Relaxed structures: Fm-3m SrF2(111) on Pnma Ca2GeO4(101)

6 cells of SrF2(111) on 1 of Ca2GeO4(101), with [1-21] along [010]; the film is strained by +2.1% and −4.3% in the plane and +1.3% along its normal. The learned potential PET-MAD placed the film on the substrate, for up to three pairs of terminations. DFT then relaxed up to 6 Å on each side of the interface, with the rest of the substrate held and the rest of the film rigid, and the same atoms of each slab alone.

The interface (32 Ca, 72 F, 16 Ge, 64 O and 36 Sr atoms), relaxed in r2SCAN+rVV10:
220
Lattice="6.7692 0 0 0 12.5038 0 0 0 51.84" pbc="T T F"
Ca 0.317 3.781 6.733
Ca 6.438 10.451 6.737
O 0.238 0.034 7.021
O 3.221 12.416 7.049
O 1.692 5.325 7.101
O 5.295 4.866 7.493
Ca 5.001 0.869 7.945
O 1.434 10.27 7.94
Ge 1.763 12.03 7.881
Ca 5.067 7.015 8.129
O 5.119 9.332 8.075
O 6.488 2.696 8.559
O 3.725 2.652 8.685
Ge 1.704 5.987 8.682
Ge 5.055 3.749 8.86
O 0.319 7.033 9.085
O 3.089 7.004 9.112
O 1.719 0.126 9.566
Ge 5.06 10.134 9.631
O 5.105 11.913 9.594
Ca 1.73 2.524 9.836
Ca 1.669 8.889 9.794
O 1.684 4.824 10.036
O 5.083 4.58 10.408
O 3.642 9.83 10.625
O 6.456 9.801 10.665
Ca 0.021 5.94 11.208
Ca 3.361 5.926 11.218
Ca 0.037 12.137 11.155
Ca 3.379 12.167 11.163
O 0.294 1.977 11.746
O 3.098 1.984 11.764
O 1.693 7.415 11.856
O 5.077 7.034 12.326
Ca 5.077 3.026 12.469
Ca 5.077 9.312 12.545
O 5.077 11.733 12.739
Ge 1.692 1.611 12.771
O 1.692 12.327 12.769
O 3.677 4.853 13.309
O 6.477 4.853 13.309
Ge 1.692 8.164 13.425
Ge 5.077 5.876 13.687
O 0.292 9.187 13.803
O 3.092 9.187 13.803
O 5.077 1.713 14.344
Ge 5.077 12.43 14.342
O 1.692 2.307 14.373
Ca 1.692 4.728 14.567
Ca 1.692 11.014 14.644
O 1.692 7.006 14.786
O 5.077 6.643 15.257
O 3.677 12.053 15.365
O 6.477 12.053 15.365
Ca 0 1.865 15.934
Ca 3.385 1.865 15.934
Ca 0 8.117 15.934
Ca 3.385 8.117 15.934
O 0.292 4.18 16.503
O 3.092 4.18 16.503
O 1.692 9.591 16.611
O 5.077 9.228 17.082
Ca 5.077 5.219 17.224
Ca 5.077 11.506 17.301
O 5.077 1.423 17.495
O 1.692 2.017 17.524
Ge 1.692 3.804 17.526
O 3.677 7.047 18.065
O 6.477 7.047 18.065
Ge 1.692 10.358 18.181
Ge 5.077 8.069 18.443
O 0.292 11.38 18.559
O 3.092 11.38 18.559
Ge 5.077 2.119 19.097
O 5.077 3.906 19.099
O 1.692 4.5 19.129
Ca 1.692 6.921 19.323
Ca 1.692 0.704 19.399
O 1.692 9.199 19.541
O 5.098 8.814 20.022
O 3.668 1.712 20.081
O 6.488 1.737 20.087
Ca 3.341 4.045 20.723
Ca 6.711 4.103 20.721
Ca 3.408 10.229 20.729
Ca 0.022 10.3 20.724
O 3.12 6.322 21.233
O 0.302 6.388 21.183
O 1.803 11.578 21.635
Ca 5.077 1.173 21.813
O 5.069 11.384 21.969
Ca 5.147 7.268 22.053
O 4.974 3.501 22.264
O 1.597 4.266 22.301
Ge 1.678 6.057 22.251
O 6.5 9.145 22.736
O 3.733 9.099 22.909
O 0.388 0.953 23.194
Ge 1.869 12.475 23.175
Ge 5.122 10.125 23.253
O 3.246 1.102 23.351
O 1.785 6.966 23.71
O 5.277 5.734 23.945
Ca 1.64 9.306 23.927
Ge 4.887 4.004 23.981
Ca 1.478 2.832 24.065
Ca 5.305 0.539 24.516
O 1.931 11.497 24.624
O 5.914 2.849 24.839
O 3.289 4.059 24.793
O 5.307 10.809 24.819
Ca 3.418 6.345 25.012
F 1.173 9.292 26.104
F 1.522 2.092 26.342
F 4.564 7.931 26.31
F 4.941 0.236 26.638
F 1.73 6.222 26.612
F 4.964 4.364 26.994
Sr 2.572 12.452 27.015
Sr 5.937 10.342 27.121
Sr 6.045 2.277 27.388
Sr 2.708 4.051 27.421
Sr 6.144 6.292 27.419
Sr 2.583 8.273 27.688
F 3.63 10.409 28.047
F 0.416 12.333 28.039
F 3.681 1.996 28.207
F 0.48 4.209 28.297
F 3.765 6.288 28.365
F 0.217 8.359 28.353
F 6.082 2.056 29.85
F 6.002 10.43 29.814
F 2.661 12.455 29.815
F 2.708 4.118 29.923
F 6.094 6.23 29.909
F 2.657 8.352 30.037
Sr 3.765 2.027 30.716
Sr 3.771 10.451 30.738
Sr 0.392 12.462 30.664
Sr 0.406 4.149 30.771
Sr 3.793 6.202 30.788
Sr 0.346 8.34 30.802
F 1.484 2.063 31.605
F 4.868 4.147 31.605
F 1.484 6.231 31.605
F 4.868 8.315 31.605
F 1.484 10.399 31.605
F 4.868 12.483 31.605
F 3.804 2.065 33.257
F 0.419 4.149 33.257
F 3.804 6.233 33.257
F 0.419 8.317 33.257
F 3.804 10.4 33.257
F 0.419 12.485 33.257
Sr 1.515 2.065 34.119
Sr 4.9 4.149 34.119
Sr 1.515 6.233 34.119
Sr 4.9 8.317 34.119
Sr 1.515 10.4 34.119
Sr 4.9 12.485 34.119
F 5.996 2.063 34.981
F 2.612 4.147 34.981
F 5.996 6.231 34.981
F 2.612 8.315 34.981
F 5.996 10.399 34.981
F 2.612 12.483 34.981
F 1.547 2.065 36.632
F 4.932 4.149 36.632
F 1.547 6.233 36.632
F 4.932 8.317 36.632
F 1.547 10.4 36.632
F 4.932 12.485 36.632
Sr 6.028 2.065 37.495
Sr 2.643 4.149 37.495
Sr 6.028 6.233 37.495
Sr 2.643 8.317 37.495
Sr 6.028 10.4 37.495
Sr 2.643 12.485 37.495
F 3.74 2.063 38.357
F 0.355 4.147 38.357
F 3.74 6.231 38.357
F 0.355 8.315 38.357
F 3.74 10.399 38.357
F 0.355 12.483 38.357
F 6.06 2.065 40.008
F 2.676 4.149 40.008
F 6.06 6.233 40.008
F 2.676 8.317 40.008
F 6.06 10.4 40.008
F 2.676 12.485 40.008
Sr 3.772 2.065 40.872
Sr 0.388 4.149 40.872
Sr 3.772 6.233 40.872
Sr 0.388 8.317 40.872
Sr 3.772 10.401 40.872
Sr 0.388 12.485 40.872
F 1.482 2.064 41.739
F 4.867 4.148 41.739
F 1.482 6.231 41.739
F 4.867 8.316 41.739
F 1.482 10.399 41.739
F 4.867 12.483 41.739
F 3.817 2.063 43.361
F 0.432 4.147 43.361
F 3.817 6.231 43.361
F 0.432 8.315 43.361
F 3.817 10.399 43.361
F 0.432 12.483 43.361
Sr 1.53 2.062 44.228
Sr 4.915 4.146 44.228
Sr 1.53 6.23 44.228
Sr 4.915 8.314 44.228
Sr 1.53 10.398 44.228
Sr 4.915 12.482 44.228
F 6.024 2.063 45.077
F 2.639 4.147 45.077
F 6.024 6.231 45.077
F 2.639 8.315 45.077
F 6.024 10.399 45.077
F 2.639 12.483 45.077

The strained slab of Fm-3m SrF2(111) alone (72 F and 36 Sr atoms), relaxed in r2SCAN+rVV10:
108
Lattice="6.7692 0 0 0 12.5038 0 0 0 32" pbc="T T F"
F 1.495 2.066 6.726
F 4.88 4.15 6.726
F 1.495 6.234 6.726
F 4.88 8.318 6.726
F 1.495 10.402 6.726
F 4.88 12.486 6.726
Sr 5.99 2.066 7.579
Sr 2.605 4.15 7.579
Sr 5.99 6.234 7.579
Sr 2.605 8.318 7.579
Sr 5.99 10.402 7.579
Sr 2.605 12.486 7.579
F 3.704 2.066 8.448
F 0.319 4.15 8.448
F 3.704 6.234 8.448
F 0.319 8.318 8.448
F 3.704 10.402 8.448
F 0.319 12.486 8.448
F 6.042 2.067 10.069
F 2.658 4.151 10.069
F 6.042 6.235 10.069
F 2.658 8.319 10.069
F 6.042 10.403 10.069
F 2.658 12.487 10.069
Sr 3.751 2.068 10.938
Sr 0.367 4.152 10.938
Sr 3.751 6.236 10.938
Sr 0.367 8.32 10.938
Sr 3.751 10.404 10.938
Sr 0.367 12.488 10.938
F 1.463 2.068 11.802
F 4.848 4.152 11.802
F 1.463 6.236 11.802
F 4.848 8.32 11.802
F 1.463 10.404 11.802
F 4.848 12.488 11.802
F 3.783 2.069 13.453
F 0.399 4.153 13.453
F 3.783 6.237 13.453
F 0.399 8.321 13.453
F 3.783 10.405 13.453
F 0.399 12.489 13.453
Sr 1.494 2.069 14.316
Sr 4.879 4.153 14.316
Sr 1.494 6.237 14.316
Sr 4.879 8.321 14.316
Sr 1.494 10.405 14.316
Sr 4.879 12.489 14.316
F 5.976 2.068 15.178
F 2.591 4.152 15.178
F 5.976 6.236 15.178
F 2.591 8.32 15.178
F 5.976 10.404 15.178
F 2.591 12.488 15.178
F 1.527 2.069 16.829
F 4.911 4.153 16.829
F 1.527 6.237 16.829
F 4.911 8.321 16.829
F 1.527 10.405 16.829
F 4.911 12.489 16.829
Sr 6.007 2.069 17.691
Sr 2.623 4.153 17.691
Sr 6.007 6.237 17.691
Sr 2.623 8.321 17.691
Sr 6.007 10.405 17.691
Sr 2.623 12.489 17.691
F 3.719 2.068 18.553
F 0.335 4.152 18.553
F 3.719 6.236 18.553
F 0.335 8.32 18.553
F 3.719 10.404 18.553
F 0.335 12.488 18.553
F 6.04 2.069 20.204
F 2.655 4.153 20.204
F 6.04 6.237 20.204
F 2.655 8.321 20.204
F 6.04 10.405 20.204
F 2.655 12.489 20.204
Sr 3.752 2.07 21.069
Sr 0.367 4.154 21.069
Sr 3.752 6.237 21.069
Sr 0.367 8.321 21.069
Sr 3.752 10.405 21.069
Sr 0.367 12.489 21.069
F 1.462 2.068 21.935
F 4.846 4.152 21.935
F 1.462 6.236 21.935
F 4.846 8.32 21.935
F 1.462 10.404 21.935
F 4.846 12.488 21.935
F 3.796 2.068 23.557
F 0.412 4.152 23.557
F 3.796 6.236 23.557
F 0.412 8.32 23.557
F 3.796 10.404 23.557
F 0.412 12.488 23.557
Sr 1.51 2.067 24.424
Sr 4.894 4.151 24.424
Sr 1.51 6.235 24.424
Sr 4.894 8.319 24.424
Sr 1.51 10.403 24.424
Sr 4.894 12.487 24.424
F 6.003 2.068 25.274
F 2.619 4.152 25.274
F 6.003 6.236 25.274
F 2.619 8.32 25.274
F 6.003 10.404 25.274
F 2.619 12.488 25.274
